Relaxed crystal structures

PbTa2O6 (C2/c), relaxed in r2SCAN:
{"group": "C2/c", "cell": {"a": 17.334, "b": 4.896, "c": 5.587, "beta": 91.01}, "sites": [["Pb", "4e", 0, 0.2528, 0.25], ["Ta", "8f", 0.3293, 0.2567, 0.3326], ["O", "8f", 0.4253, 0.4118, 0.3992], ["O", "8f", 0.3565, 0.0398, 0.0701], ["O", "8f", 0.2191, 0.0594, 0.3549]]}

PbSO4 (I41/a), relaxed in PBEsol:
{"group": "I4_1/a", "origin": 2, "cell": {"a": 5.038, "c": 12.418}, "sites": [["Pb", "4b", 0, 0.25, 0.625], ["S", "4a", 0, 0.25, 0.125], ["O", "16f", 0.226, 0.1566, 0.0571]]}

PbAs2O6 (P63/mcm), relaxed in r2SCAN:
{"group": "P6_3/mcm", "cell": {"a": 4.886, "c": 11.062}, "sites": [["Pb", "2a", 0, 0, 0.25], ["As", "4d", "1/3", "2/3", 0], ["O", "12k", 0.3838, 0, 0.0936]]}

PbTa2O6 (P-31m), relaxed in r2SCAN:
{"group": "P-31m", "cell": {"a": 5.331, "c": 5.314}, "sites": [["Pb", "1a", 0, 0, 0], ["Ta", "2d", "1/3", "2/3", 0.5], ["O", "6k", 0.384, 0, 0.2937]]}
